Relaxed crystal structures

La2Mg3N4 (P-3m1), relaxed in r2SCAN:
{"group": "P-3m1", "cell": {"a": 7.387, "c": 5.921}, "sites": [["La", "1a", 0, 0, 0], ["La", "3e", 0.5, 0, 0], ["Mg", "6i", 0.1811, 0.3622, 0.6007], ["N", "6i", 0.159, 0.318, 0.2556], ["N", "2d", "1/3", "2/3", 0.7624]]}

MgSnN2 (P41212), relaxed in r2SCAN:
{"group": "P4_12_12", "cell": {"a": 5.808, "c": 6.881}, "sites": [["Mg", "4a", 0.8178, 0.8178, 0], ["Sn", "4a", 0.1783, 0.1783, 0], ["N", "8b", 0.3196, 0.3146, 0.7532]]}

Mg2OsN4 (I-42d), relaxed in r2SCAN:
{"group": "I-42d", "cell": {"a": 7.385, "c": 7.036}, "sites": [["Mg", "8d", 0.1503, 0.25, 0.125], ["Os", "4b", 0, 0, 0.5], ["N", "16e", 0.3031, 0.4843, 0.144]]}
